Relaxed point defects in Ca3MoO6 (R-3)

Each is one defect in a periodic cell, named by the atoms that it adds and removes. Nearby atoms may have rearranged, and its site needn't be the most stable one. Unless it was free, the lattice is the bulk crystal's, which may come from another functional.

One interstitial Al atom (AlCa24Mo8O48, charge +3), loosely relaxed in r2SCAN:
81
Lattice="0 0 -10.9386 -9.3468 5.3964 -3.6462 9.3468 5.3964 -3.6462" pbc="T T T"
O 0.547 9.463 -16.555
Ca -1.675 8.67 -16.067
O 5.385 6.544 -15.357
O 3.178 8.269 -15.385
Al -0.002 10.786 -15.223
O -0.928 9.632 -14.017
O 0.568 3.899 -13.497
O -1.51 5.599 -13.51
O 0.954 6.594 -13.539
Ca -3.733 5.943 -13.273
Ca 2.351 8.407 -13.293
Ca 5.554 5.882 -13.138
O 7.92 5.589 -12.916
Ca -1.459 3.6 -12.384
Ca -6.673 5.006 -12.42
Ca 2.293 5.052 -12.365
Ca -0.85 7.505 -12.391
O -5.534 6.913 -12.17
O 3.687 6.871 -12.121
O -3.079 7.934 -12.136
O -3.671 3.988 -11.784
O -0.583 1.459 -11.683
O 2.975 2.861 -11.711
O 5.571 3.907 -11.738
O 0.63 9.302 -11.74
Mo 4.612 8.112 -11.018
Mo -0.001 0.004 -10.742
O -7.88 5.173 -10.369
O -0.974 4.271 -10.268
O 1.602 5.244 -10.18
O -0.588 7.052 -10.162
O -4.091 6.688 -9.862
O 5.233 6.67 -9.89
O 3.092 8.352 -9.847
Ca -3.278 4.588 -9.629
Ca 6.107 4.555 -9.647
Ca 2.316 3.045 -9.493
Ca 0.889 8.621 -9.453
O 0.877 1.139 -9.27
Mo 0.018 5.501 -9.159
Ca -0.999 2.513 -8.767
Ca -6.065 6.308 -8.735
Ca 3.231 6.282 -8.716
Ca -2.384 7.73 -8.739
O -3.219 2.545 -8.52
O -5.33 4.157 -8.491
O 4.106 4.164 -8.475
O 0.6 4.017 -8.09
O -1.617 5.619 -8.139
O 7.749 5.598 -8.087
O 0.991 6.789 -8.068
O -0.97 9.559 -8.029
Mo 4.719 2.742 -7.374
O -0.538 1.379 -6.725
O -3.214 7.809 -6.625
O -5.813 6.753 -6.509
O 3.742 6.784 -6.53
O 3.162 2.927 -6.242
O -3.745 3.906 -6.215
O 5.688 3.94 -6.204
Ca 0.895 3.23 -5.999
Ca -2.334 5.658 -5.983
Ca 7.02 5.714 -5.809
Ca 1.477 7.267 -5.849
Mo 4.755 8.029 -5.509
Mo 0.005 0.003 -5.268
Ca -2.426 2.383 -5.092
Ca -5.5 4.86 -5.089
Ca 3.826 4.855 -5.071
O -0.594 6.731 -4.881
O -0.933 4.096 -4.846
O 1.555 5.155 -4.829
O -4.055 6.584 -4.491
O 0.981 1.291 -4.445
O -7.793 5.173 -4.387
Mo 0.015 5.337 -3.728
O -5.157 4.108 -2.974
O -2.946 2.381 -2.868
O 4.006 4.161 -2.885
Ca 1.439 1.857 -2.161
Mo 4.576 2.661 -1.864

One interstitial Al atom (AlCa24Mo8O48, charge +1, atomic moments summing to 1.8 μB), loosely relaxed in r2SCAN:
81
Lattice="0 0 -10.9386 -9.3468 5.3964 -3.6462 9.3468 5.3964 -3.6462" pbc="T T T"
O 0.543 9.479 -16.577
Ca -1.673 8.71 -16.072
O 3.167 8.282 -15.396
O 5.371 6.564 -15.347
O -0.944 9.59 -14.028
O 0.964 6.605 -13.55
O 0.562 3.925 -13.487
O -1.513 5.617 -13.51
Ca -3.734 5.943 -13.266
Ca 2.344 8.44 -13.297
Ca 5.57 5.889 -13.121
O 7.892 5.601 -12.847
Mo 0.018 10.774 -12.555
Ca -1.461 3.618 -12.363
Ca -6.697 5.03 -12.442
Ca 2.298 5.059 -12.365
Ca -0.838 7.545 -12.414
O -5.521 6.918 -12.175
O 3.688 6.886 -12.129
O -3.073 7.934 -12.121
O -3.681 4.002 -11.759
O 0.661 9.25 -11.753
O -0.594 1.508 -11.663
O 2.971 2.876 -11.705
O 5.557 3.909 -11.718
Mo 4.61 8.126 -11.009
Mo -0.016 0.031 -10.731
O -7.816 5.197 -10.388
O -0.994 4.28 -10.248
O 1.597 5.234 -10.18
O -0.602 7.028 -10.178
O 5.231 6.672 -9.896
O 3.094 8.339 -9.851
O -4.111 6.71 -9.847
Ca -3.278 4.623 -9.602
Ca 6.16 4.581 -9.614
Ca 2.301 3.039 -9.476
Ca 0.854 8.677 -9.459
O 0.897 1.171 -9.198
Mo 0.012 5.519 -9.15
Ca -0.993 2.499 -8.762
Ca -6.145 6.316 -8.759
Ca 3.219 6.282 -8.727
Ca -2.375 7.774 -8.725
O -3.222 2.571 -8.525
O -5.334 4.18 -8.476
O 4.11 4.172 -8.485
O -0.976 9.549 -8.18
O 0.586 4.035 -8.074
O -1.621 5.65 -8.117
O 0.988 6.791 -8.066
O 7.7 5.638 -8.02
Al 0.002 0.014 -7.901
Mo 4.716 2.753 -7.368
O -0.566 1.397 -6.707
O -3.219 7.818 -6.61
O -5.795 6.777 -6.525
O 3.731 6.799 -6.538
O 3.144 2.955 -6.259
O -3.748 3.905 -6.205
O 5.663 3.959 -6.205
Ca 0.87 3.192 -5.976
Ca -2.361 5.675 -5.965
Ca 1.462 7.29 -5.851
Ca 7.062 5.713 -5.807
Mo 4.758 8.036 -5.507
Ca -2.393 2.344 -5.087
Ca -5.543 4.872 -5.085
Ca 3.824 4.875 -5.074
O -0.605 6.746 -4.882
O -0.95 4.114 -4.837
O 1.546 5.162 -4.837
O -7.79 5.174 -4.547
O -4.075 6.588 -4.478
O 0.968 1.377 -4.395
Mo 0.014 5.344 -3.727
O -5.15 4.119 -2.974
O -2.95 2.424 -2.852
O 4.009 4.188 -2.884
Ca 1.416 1.822 -2.17
Mo 4.561 2.672 -1.857

One interstitial Al atom (AlCa24Mo8O48, charge +2, atomic moments summing to 0.9 μB), loosely relaxed in r2SCAN:
81
Lattice="0 0 -10.9386 -9.3468 5.3964 -3.6462 9.3468 5.3964 -3.6462" pbc="T T T"
Mo -0.002 10.781 -18.022
O 0.556 9.442 -16.482
Ca -1.666 8.688 -16.089
O 3.19 8.272 -15.383
O 5.379 6.549 -15.341
Al -0.003 10.79 -15.222
O -0.926 9.631 -13.984
O 0.58 3.908 -13.517
O -1.507 5.597 -13.516
O 0.957 6.598 -13.544
Ca -3.73 5.927 -13.274
Ca 2.347 8.411 -13.298
Ca 5.571 5.88 -13.125
O 7.891 5.596 -12.853
Ca -1.438 3.585 -12.375
Ca -6.694 5.005 -12.448
Ca 2.301 5.045 -12.37
Ca -0.842 7.497 -12.389
O -5.523 6.906 -12.168
O 3.688 6.874 -12.128
O -3.072 7.933 -12.142
O -3.662 3.986 -11.783
O -0.545 1.521 -11.718
O 2.986 2.868 -11.703
O 5.575 3.896 -11.733
O 0.632 9.305 -11.731
Mo 4.61 8.115 -11.02
O -7.877 5.183 -10.35
O -0.984 4.295 -10.269
O 1.601 5.232 -10.184
O -0.592 7.054 -10.161
O -4.092 6.694 -9.865
O 5.237 6.665 -9.895
O 3.09 8.331 -9.862
Ca -3.27 4.601 -9.624
Ca 6.107 4.556 -9.649
Ca 2.302 3.025 -9.492
Ca 0.882 8.646 -9.43
O 0.884 1.141 -9.223
Mo 0.019 5.509 -9.155
Mo 9.341 5.398 -8.908
Ca -0.995 2.492 -8.808
Ca -6.078 6.309 -8.753
Ca 3.223 6.277 -8.721
Ca -2.379 7.738 -8.728
O -3.218 2.562 -8.52
O -5.335 4.164 -8.497
O 4.107 4.161 -8.483
O 0.59 4.011 -8.096
O -1.615 5.626 -8.127
O 7.746 5.598 -8.062
O 0.996 6.771 -8.056
O -0.953 9.484 -8.024
Mo 4.724 2.747 -7.376
O -0.549 1.378 -6.702
O -3.22 7.801 -6.623
O -5.802 6.772 -6.534
O 3.736 6.788 -6.534
O 3.161 2.936 -6.247
O -3.759 3.904 -6.214
O 5.693 3.951 -6.213
Ca 0.89 3.227 -6.008
Ca -2.359 5.663 -5.972
Ca 1.469 7.286 -5.842
Ca 7.067 5.721 -5.74
Mo 4.764 8.024 -5.511
Ca -2.434 2.379 -5.091
Ca -5.547 4.866 -5.094
Ca 3.835 4.868 -5.073
O -0.939 4.093 -4.855
O -0.607 6.728 -4.884
O 1.554 5.158 -4.842
O -7.807 5.175 -4.593
O -4.075 6.577 -4.488
O 0.975 1.293 -4.443
Mo 0.017 5.335 -3.734
O -5.144 4.097 -2.984
O -2.934 2.373 -2.863
O 4.014 4.175 -2.886
Ca 1.422 1.828 -2.138
Mo 4.567 2.659 -1.868

One interstitial C atom (CCa24Mo8O48, charge +2), loosely relaxed in r2SCAN:
81
Lattice="0 0 -10.9386 -9.3468 5.3964 -3.6462 9.3468 5.3964 -3.6462" pbc="T T T"
O 0.566 9.335 -17.213
Ca -1.444 8.945 -16.078
O -4.042 6.611 -15.396
O 3.018 8.38 -15.438
O 5.206 6.637 -15.308
O -0.771 9.871 -13.772
O 7.795 5.594 -13.551
O 0.592 3.965 -13.468
O -1.552 5.56 -13.506
O 0.943 6.606 -13.492
Ca 2.36 8.406 -13.293
Ca -3.798 5.921 -13.23
Ca 5.535 5.914 -13.161
Mo -4.702 2.717 -12.772
Mo 4.707 2.719 -12.771
Ca -6.964 5.078 -12.618
Ca -1.483 3.539 -12.404
Ca 2.327 5.075 -12.344
Ca -0.861 7.326 -12.254
O -5.596 6.881 -12.117
O 3.698 6.895 -12.12
O -3.084 7.915 -12.099
Mo -0.13 10.621 -11.958
O 3.139 2.954 -11.677
O -3.724 3.998 -11.737
O 5.746 3.987 -11.725
O 0.672 9.057 -11.567
Mo -4.658 8.095 -10.973
Mo 4.642 8.109 -10.991
O -7.895 5.153 -10.538
O -1.004 4.171 -10.256
O 1.593 5.198 -10.176
O -0.617 6.912 -10.103
O 0.955 1.25 -9.961
O 5.262 6.673 -9.852
O -4.084 6.659 -9.835
O 3.157 8.296 -9.811
Ca -3.236 4.548 -9.567
Ca 6.068 4.556 -9.58
Ca 2.35 3.056 -9.528
Ca 0.922 8.486 -9.341
Mo -0.012 5.372 -9.115
Ca -0.904 2.233 -8.946
Ca 3.234 6.242 -8.698
Ca -6.054 6.303 -8.685
Ca -2.349 7.753 -8.725
O -3.15 2.503 -8.455
O -5.32 4.149 -8.479
O 4.109 4.14 -8.452
O -0.953 9.583 -8.546
O 0.576 3.85 -8.123
O -1.61 5.581 -8.081
O 1.002 6.596 -8.016
O 7.511 5.691 -7.934
O -0.261 1.331 -6.97
C 0.225 0.161 -6.595
O 3.691 6.802 -6.522
O -5.659 6.862 -6.541
O -3.039 7.901 -6.544
O 3.121 2.89 -6.204
O 5.591 3.909 -6.155
O -3.74 3.96 -6.224
Ca 0.869 3.221 -5.991
Ca -2.315 5.747 -5.92
Ca 1.457 7.227 -5.882
Ca 6.875 5.757 -5.714
Ca -5.536 4.91 -5.133
Ca 3.779 4.863 -5.054
Ca -2.52 2.466 -4.995
O -0.945 4.124 -4.836
O 1.521 5.147 -4.831
O -7.8 5.177 -4.849
O -0.587 6.833 -4.775
O 0.981 1.222 -4.284
Mo 0.008 5.356 -3.696
Mo 9.334 5.392 -3.74
O -5.243 4.181 -2.976
O 4.071 4.206 -2.867
O -3.081 2.47 -2.848
Ca 1.523 1.918 -2.101
O -0.6 1.437 -1.217

One interstitial C atom (CCa24Mo8O48, charge +4), loosely relaxed in r2SCAN:
81
Lattice="0 0 -10.9386 -9.3468 5.3964 -3.6462 9.3468 5.3964 -3.6462" pbc="T T T"
Ca -1.808 9.085 -16.834
O 0.472 9.104 -15.943
O -0.602 7.209 -15.587
O -4.037 6.662 -15.362
O 3.142 8.266 -15.304
C -0.271 8.41 -15.134
Mo 0.08 5.251 -14.409
O -0.815 8.932 -14.117
O 7.786 5.843 -13.627
O -1.507 5.581 -13.463
O 0.604 3.907 -13.354
O 0.948 6.611 -13.447
Ca -3.816 5.918 -13.194
Ca 5.449 6.055 -13.228
Ca 2.375 8.451 -13.122
Mo -4.668 2.71 -12.766
Ca -1.549 3.546 -12.308
Ca -6.95 5.059 -12.236
Ca 2.395 5.097 -12.246
Ca -0.887 7.48 -12.229
O -5.634 6.882 -12.09
O -3.116 7.889 -12.123
O 3.707 6.912 -12.045
O 5.75 4.007 -11.916
O 3.085 2.918 -11.669
O -3.683 3.987 -11.725
O 0.564 9.324 -11.715
O -0.944 4.1 -10.171
O 1.629 5.184 -10.131
O -0.568 6.899 -10.116
O -7.69 5.229 -10.047
O -4.058 6.635 -9.9
O 0.928 1.108 -9.842
O 5.3 6.66 -9.825
O 3.156 8.324 -9.775
Ca 6.132 4.477 -9.716
Ca 2.349 3.036 -9.503
Ca -3.199 4.523 -9.538
Ca 0.917 8.547 -9.484
Mo 0.029 5.369 -9.086
Ca -2.341 7.668 -8.832
Ca 3.271 6.245 -8.702
Ca -5.965 6.311 -8.673
Ca -0.878 2.208 -8.629
O 4.149 4.128 -8.501
O -3.123 2.499 -8.399
O -5.225 4.157 -8.403
O 7.771 5.484 -8.257
O 0.648 3.859 -8.069
O -1.563 5.58 -8.045
O 1.019 6.655 -8.02
O -0.792 9.391 -7.982
Mo -4.657 2.728 -7.26
Mo 4.695 2.715 -7.348
O -3.273 7.744 -6.752
O -0.502 1.438 -6.502
O -5.714 6.763 -6.472
O 3.737 6.787 -6.522
O 3.173 2.939 -6.184
O 5.666 3.894 -6.172
O -3.704 3.943 -6.121
Ca 6.852 5.773 -6.128
Ca 0.93 3.318 -5.939
Ca -2.364 5.755 -5.899
Ca 1.588 7.189 -5.9
Mo 0.199 0.173 -5.278
Ca -2.323 2.395 -5.108
Ca -5.523 4.86 -5.013
Ca 3.843 4.857 -5.029
O -0.897 4.326 -4.804
O -7.848 5.171 -4.732
O 1.515 5.242 -4.733
O 5.372 6.588 -4.489
O 1.03 1.403 -4.296
O -3.061 2.535 -2.946
O 3.97 4.19 -2.857
O -5.354 4.192 -2.845
Ca 1.594 1.889 -2.171
Mo 4.62 2.686 -1.84
O -0.614 1.424 -1.446
Mo -0.076 0.265 -0.2

One interstitial C atom (CCa24Mo8O48), loosely relaxed in r2SCAN:
81
Lattice="0 0 -10.9386 -9.3468 5.3964 -3.6462 9.3468 5.3964 -3.6462" pbc="T T T"
O 0.586 9.354 -17.156
Mo 4.637 8.114 -16.405
Ca -1.399 9.019 -15.919
O -4.048 6.598 -15.361
O 3.036 8.313 -15.374
O 5.26 6.619 -15.35
O -1.073 9.321 -13.664
O 7.786 5.573 -13.618
O 0.586 3.963 -13.482
O -1.557 5.59 -13.514
O 0.966 6.591 -13.474
Ca -3.844 5.902 -13.187
Ca 5.543 5.887 -13.192
Ca 2.407 8.388 -13.177
Mo 0.058 10.657 -12.593
Ca -1.476 3.551 -12.409
Ca 2.34 5.041 -12.358
Ca -7.12 5.088 -12.276
Ca -0.882 7.48 -12.332
O 3.75 6.842 -12.058
O -5.656 6.861 -12.055
O -3.156 7.826 -12.044
O 3.091 2.924 -11.717
O -3.709 3.993 -11.718
O 5.677 3.992 -11.708
O 0.686 9.137 -11.708
Mo -4.681 8.079 -10.93
O -1 4.171 -10.256
O 1.613 5.184 -10.184
O -0.614 6.888 -10.15
O 0.991 1.217 -9.95
O -7.587 5.131 -10.036
O -4.093 6.662 -9.776
O 5.312 6.654 -9.801
O 3.178 8.283 -9.808
Ca 2.372 3.031 -9.56
Ca 6.134 4.507 -9.502
Ca -3.219 4.559 -9.547
Ca 0.914 8.545 -9.525
Mo 0.009 5.394 -9.13
Ca -0.889 2.231 -9.015
Ca 3.248 6.238 -8.716
Ca -6.107 6.258 -8.674
Ca -2.338 7.761 -8.701
O -3.12 2.474 -8.472
O -0.922 9.553 -8.545
O -5.219 4.126 -8.406
O 4.091 4.121 -8.427
O 0.596 3.836 -8.141
O -1.583 5.593 -8.068
O 7.743 5.638 -8.068
O 1.011 6.634 -8.061
Mo 0.015 10.758 -7.38
Mo -4.629 2.684 -7.301
C -0.33 0.578 -7.201
O -0.782 1.666 -6.692
O -5.641 6.819 -6.515
O 3.692 6.813 -6.538
O -3.046 7.896 -6.52
O -3.696 3.922 -6.157
O 5.621 3.923 -6.166
O 3.131 2.915 -6.148
Ca 0.893 3.276 -5.93
Ca 6.998 5.748 -5.875
Ca -2.313 5.754 -5.892
Ca 1.466 7.245 -5.906
Mo -4.64 8.099 -5.472
Ca -5.54 4.883 -5.078
Ca 3.811 4.887 -5.058
Ca -2.392 2.405 -4.987
O -7.81 5.157 -4.895
O -0.932 4.169 -4.827
O 1.544 5.185 -4.827
O -0.565 6.848 -4.798
O 0.967 1.318 -4.445
Mo 0.008 5.404 -3.672
O -3.083 2.493 -2.866
O -5.317 4.192 -2.887
O 4.065 4.19 -2.888
Ca 1.474 1.861 -2.249
O -0.581 1.452 -1.183

One interstitial C atom (CCa24Mo8O48, charge +1, atomic moments summing to 0.9 μB), loosely relaxed in r2SCAN:
81
Lattice="0 0 -10.9386 -9.3468 5.3964 -3.6462 9.3468 5.3964 -3.6462" pbc="T T T"
O 0.566 9.342 -17.205
Mo -4.623 8.116 -16.417
Ca -1.415 8.975 -16.019
O -4.04 6.605 -15.389
O 3.014 8.366 -15.427
O 5.208 6.633 -15.321
O -0.758 9.838 -13.766
O 7.797 5.593 -13.554
O 0.589 3.966 -13.458
O -1.55 5.569 -13.51
O 0.961 6.584 -13.511
Ca 2.307 8.439 -13.262
Ca -3.802 5.916 -13.22
Ca 5.538 5.916 -13.172
Mo -4.715 2.721 -12.764
Ca -6.991 5.084 -12.574
Ca -1.486 3.541 -12.402
Ca 2.336 5.077 -12.348
Ca -0.848 7.406 -12.303
O -5.604 6.88 -12.116
O 3.7 6.901 -12.131
O -3.097 7.9 -12.098
Mo -0.087 10.704 -11.849
O 3.146 2.958 -11.678
O -3.729 3.999 -11.727
O 5.743 3.99 -11.723
O 0.679 8.991 -11.613
Mo -4.657 8.097 -10.973
Mo 4.643 8.107 -10.992
O -7.874 5.155 -10.493
O -1.005 4.147 -10.246
O 1.594 5.194 -10.183
O -0.645 6.882 -10.138
O 0.963 1.252 -9.986
O 5.245 6.664 -9.869
O -4.088 6.656 -9.833
O 3.161 8.298 -9.808
Ca -3.233 4.549 -9.56
Ca 6.123 4.567 -9.56
Ca 2.354 3.056 -9.53
Ca 0.91 8.495 -9.426
Mo -0.016 5.374 -9.126
Ca -0.888 2.21 -8.919
Ca 3.232 6.242 -8.705
Ca -6.082 6.296 -8.701
Ca -2.349 7.748 -8.723
O -3.144 2.5 -8.456
O 4.115 4.143 -8.452
O -5.308 4.152 -8.475
O -0.957 9.576 -8.548
O 0.577 3.861 -8.122
O -1.61 5.584 -8.076
O 7.422 5.67 -7.955
O 0.993 6.615 -8.044
Mo -0.018 10.778 -7.4
O -0.244 1.295 -6.978
C 0.226 0.132 -6.52
O 3.683 6.806 -6.529
O -5.637 6.859 -6.541
O -3.021 7.907 -6.53
O 3.119 2.896 -6.213
O -3.736 3.95 -6.217
O 5.587 3.899 -6.142
Ca 0.857 3.18 -5.983
Ca -2.315 5.741 -5.912
Ca 1.448 7.227 -5.898
Ca 6.875 5.759 -5.763
Ca -5.536 4.904 -5.125
Ca 3.773 4.862 -5.06
Ca -2.501 2.42 -5.002
O 1.511 5.14 -4.851
O -7.809 5.167 -4.867
O -0.951 4.12 -4.836
O -0.587 6.834 -4.778
O 1.033 1.348 -4.287
Mo 0.009 5.352 -3.694
O -5.27 4.194 -2.957
O -3.096 2.501 -2.854
O 4.075 4.205 -2.874
Ca 1.534 1.923 -2.098
O -0.606 1.432 -1.227

One interstitial C atom (CCa24Mo8O48, charge +3, atomic moments summing to 0.9 μB), loosely relaxed in r2SCAN:
81
Lattice="0 0 -10.9386 -9.3468 5.3964 -3.6462 9.3468 5.3964 -3.6462" pbc="T T T"
Ca -1.796 9.177 -16.885
O 0.454 9.103 -15.954
O -0.624 7.207 -15.599
O -4.037 6.669 -15.355
O 3.13 8.26 -15.309
C -0.295 8.408 -15.15
Mo 0.08 5.237 -14.408
O -0.824 8.925 -14.122
O 7.691 5.938 -13.634
O -1.501 5.559 -13.451
O 0.951 6.601 -13.454
O 0.62 3.902 -13.359
Ca -3.808 5.905 -13.194
Ca 5.46 6.084 -13.231
Ca 2.371 8.453 -13.129
Ca -1.537 3.49 -12.293
Ca -6.944 5.048 -12.237
Ca 2.41 5.09 -12.248
Ca -0.88 7.475 -12.233
O -5.616 6.873 -12.084
O -3.11 7.884 -12.125
O 3.701 6.926 -12.041
O 5.749 4.017 -11.914
O 3.09 2.925 -11.668
O -3.682 3.97 -11.719
O 0.561 9.316 -11.734
Mo -0.024 0.245 -11.089
O -0.949 4.113 -10.171
O 1.632 5.174 -10.134
O -0.563 6.891 -10.125
O -7.687 5.235 -10.045
O -4.052 6.641 -9.891
O 0.966 1.075 -9.765
O 5.297 6.654 -9.825
O 3.159 8.315 -9.77
Ca 6.135 4.477 -9.717
Ca 2.342 3.012 -9.504
Ca -3.195 4.53 -9.535
Ca 0.91 8.587 -9.471
Mo 0.031 5.372 -9.089
Ca -2.318 7.687 -8.821
Ca -0.885 2.188 -8.655
Ca 3.264 6.239 -8.71
Ca -5.969 6.318 -8.671
O 4.147 4.12 -8.509
O -3.125 2.534 -8.37
O -5.233 4.165 -8.401
O 7.771 5.482 -8.245
O 0.648 3.859 -8.072
O -1.561 5.587 -8.04
O 1.021 6.649 -8.022
O -0.824 9.387 -8.048
Mo 4.703 2.717 -7.346
Mo -4.661 2.738 -7.25
O -3.26 7.757 -6.743
O -0.509 1.435 -6.501
O -5.703 6.791 -6.486
O 3.71 6.79 -6.534
O 3.169 2.939 -6.19
O 5.662 3.899 -6.178
O -3.706 3.948 -6.103
Ca 6.924 5.75 -6.046
Ca 0.92 3.313 -5.947
Ca -2.367 5.772 -5.889
Ca 1.571 7.194 -5.905
Mo 4.679 8.09 -5.481
Mo 0.195 0.176 -5.276
Ca -2.334 2.382 -5.096
Ca -5.538 4.873 -5.012
Ca 3.837 4.859 -5.037
O -0.904 4.314 -4.8
O -7.776 5.155 -4.821
O 1.507 5.238 -4.744
O 5.332 6.577 -4.498
O 1.03 1.406 -4.299
O -3.068 2.505 -2.939
O 3.98 4.208 -2.861
O -5.337 4.189 -2.844
Ca 1.57 1.834 -2.132
Mo 4.628 2.697 -1.844
O -0.62 1.42 -1.445

One interstitial Zn atom (Ca24Mo8O48Zn, charge +2), loosely relaxed in r2SCAN:
81
Lattice="0 0 -10.9386 -9.3468 5.3964 -3.6462 9.3468 5.3964 -3.6462" pbc="T T T"
O 0.572 9.409 -16.79
Ca -1.629 8.727 -16.069
O 5.347 6.565 -15.356
O 3.148 8.288 -15.377
Zn 0 10.782 -15.236
O -0.955 9.546 -13.886
O 0.577 3.923 -13.48
O -1.515 5.61 -13.489
O 0.957 6.608 -13.516
Ca 2.354 8.422 -13.257
O 7.854 5.595 -13.162
Ca -3.747 5.937 -13.248
Ca 5.542 5.89 -13.152
Ca -1.458 3.589 -12.381
Ca -6.745 5.02 -12.423
Ca 2.304 5.058 -12.361
Ca -0.854 7.538 -12.386
O -5.556 6.904 -12.147
O 3.694 6.873 -12.104
O -3.096 7.915 -12.106
O -0.585 1.449 -11.85
O -3.674 3.988 -11.767
O 3.011 2.883 -11.709
O 5.602 3.924 -11.73
O 0.632 9.302 -11.688
Mo 4.632 8.104 -10.99
Mo -0.002 0.005 -10.838
O -0.984 4.226 -10.244
O -7.788 5.193 -10.235
O 1.602 5.223 -10.18
O -0.597 7.001 -10.166
O 5.245 6.66 -9.866
O -4.098 6.678 -9.841
O 3.109 8.333 -9.83
Ca 6.12 4.545 -9.611
Ca -3.265 4.578 -9.603
O 0.913 1.193 -9.509
Ca 2.327 3.051 -9.506
Ca 0.884 8.608 -9.458
Mo 0.013 5.473 -9.151
Mo -9.341 5.397 -8.903
Ca -0.973 2.442 -8.769
Ca -6.096 6.284 -8.735
Ca 3.229 6.27 -8.712
Ca -2.376 7.736 -8.735
O -3.198 2.529 -8.496
O -5.304 4.151 -8.462
O 4.106 4.157 -8.459
O -0.959 9.561 -8.197
O 0.599 3.982 -8.083
O -1.614 5.615 -8.12
O 0.992 6.747 -8.066
O 7.749 5.597 -8.037
Mo 4.702 2.729 -7.346
O -0.597 1.445 -6.597
O -3.17 7.825 -6.601
O -5.764 6.773 -6.516
O 3.723 6.795 -6.531
O 3.147 2.922 -6.22
O -3.733 3.904 -6.194
O 5.663 3.936 -6.187
Ca 0.879 3.223 -5.965
Ca -2.333 5.675 -5.957
Ca 1.475 7.254 -5.862
Ca 7.011 5.725 -5.814
Mo 4.734 8.047 -5.502
Ca -2.389 2.367 -5.092
Ca -5.51 4.865 -5.085
Ca 3.816 4.862 -5.068
O -0.591 6.756 -4.858
O -0.941 4.121 -4.817
O 1.549 5.16 -4.813
O -7.801 5.18 -4.553
O -4.054 6.588 -4.474
O 0.977 1.291 -4.393
Mo 0.013 5.357 -3.701
O -5.192 4.139 -2.951
O -2.987 2.413 -2.876
O 4.023 4.172 -2.886
Ca 1.454 1.859 -2.167
Mo 4.602 2.671 -1.856

One interstitial Zn atom (Ca24Mo8O48Zn, atomic moments summing to 1.8 μB), loosely relaxed in r2SCAN:
81
Lattice="0 0 -10.9386 -9.3468 5.3964 -3.6462 9.3468 5.3964 -3.6462" pbc="T T T"
O 0.591 9.39 -16.76
Ca -1.61 8.753 -16.089
O 5.343 6.562 -15.362
O 3.15 8.281 -15.375
Mo -9.344 5.395 -14.469
O -0.977 9.491 -13.906
O 0.585 3.929 -13.47
O -1.511 5.609 -13.477
O 0.97 6.608 -13.524
Ca -3.744 5.931 -13.237
Ca 5.565 5.889 -13.152
Ca 2.338 8.454 -13.25
O 7.84 5.608 -13.109
Mo 0.003 10.788 -12.563
Ca -1.451 3.565 -12.37
Ca -6.765 5.027 -12.423
Ca 2.31 5.055 -12.366
Ca -0.836 7.575 -12.399
O -5.544 6.899 -12.15
O 3.7 6.878 -12.119
O -3.091 7.904 -12.094
O -0.645 1.462 -11.865
O -3.672 3.987 -11.751
O 3.006 2.887 -11.712
O 5.599 3.925 -11.733
O 0.668 9.257 -11.695
Zn -9.346 5.396 -11.558
Mo 4.634 8.106 -10.991
O -7.733 5.208 -10.254
O -0.992 4.229 -10.233
O 1.611 5.22 -10.183
O -0.601 6.974 -10.182
O 5.24 6.653 -9.877
O -4.101 6.685 -9.823
O 3.118 8.316 -9.831
Ca 6.154 4.545 -9.605
Ca -3.259 4.593 -9.591
O 0.941 1.216 -9.48
Ca 2.327 3.038 -9.504
Ca 0.864 8.646 -9.482
Mo 0.014 5.479 -9.146
Ca -0.957 2.421 -8.78
Ca -6.143 6.287 -8.737
Ca 3.227 6.265 -8.719
Ca -2.355 7.767 -8.73
O -3.195 2.544 -8.503
O -5.299 4.162 -8.452
O 4.111 4.159 -8.47
O -0.967 9.557 -8.309
O 0.604 3.989 -8.08
O -1.615 5.627 -8.105
O 0.997 6.748 -8.07
O 7.685 5.602 -8.046
Mo 4.704 2.73 -7.343
O -0.629 1.488 -6.605
O -3.169 7.816 -6.595
O -5.758 6.775 -6.517
O 3.715 6.794 -6.535
O 3.141 2.934 -6.229
O -3.731 3.901 -6.187
O 5.642 3.939 -6.18
Ca 0.865 3.189 -5.95
Ca -2.34 5.678 -5.947
Ca 1.466 7.268 -5.861
Ca 7.053 5.718 -5.839
Mo 4.736 8.044 -5.499
Ca -2.368 2.335 -5.1
Ca -5.535 4.862 -5.079
Ca 3.813 4.865 -5.071
O -0.6 6.749 -4.858
O -0.952 4.122 -4.806
O 1.545 5.157 -4.821
O -7.768 5.129 -4.585
O -4.058 6.582 -4.461
O 0.992 1.341 -4.373
Mo 0.013 5.353 -3.694
O -3 2.434 -2.882
O -5.186 4.143 -2.943
O 4.022 4.18 -2.889
Ca 1.409 1.801 -2.147
Mo 4.595 2.666 -1.853
